Relaxed point defects in KAuPbIn3 (Cmcm)

Each is one defect in a periodic cell, named by the atoms that it adds and removes. Nearby atoms may have rearranged, and its site needn't be the most stable one. Unless it was free, the lattice is the bulk crystal's, which may come from another functional.

One interstitial H atom (Au6HIn18K6Pb6), relaxed in r2SCAN with the lattice free:
37
Lattice="0 0.0613 7.7463 7.0417 -8.9663 7.6752 7.0417 9.0888 7.8173" pbc="T T T"
In 2.35 -1.17 5.742
Au 4.704 5.066 5.792
K 2.35 2.236 5.882
In 4.741 -3.271 7.316
Pb 4.714 0.017 7.73
Pb 7.027 9.044 7.801
In 7.006 -5.59 8.057
In 4.735 3.437 8.128
Au 4.696 -4.914 9.649
K 2.35 -2.187 9.61
In 7.002 1.309 9.636
K 7.136 -2.161 9.736
In 2.35 1.195 9.669
Au 7.045 4.114 9.72
In 7.038 -5.631 11.156
H 9.391 -1.959 11.204
In 4.703 3.397 11.228
In 9.391 3.54 11.27
Pb 9.391 0.354 11.544
Pb 4.708 0.089 11.601
In 9.391 -3.65 11.942
In 4.689 -3.259 11.961
In 7.052 5.769 12.032
Au 7.037 -3.9 13.467
In 7.076 -1.105 13.591
In 11.707 -1.105 13.591
K 7.056 2.351 13.568
K 11.727 2.351 13.568
Au 9.391 5.153 13.617
In 9.391 -3.188 15.017
In 7 5.818 15.133
Pb 9.391 0.188 15.556
In 9.391 3.524 15.922
Au 9.391 -5.015 17.241
In 11.781 1.371 17.382
K 11.647 -2.099 17.482
Pb 14.075 0.15 19.347
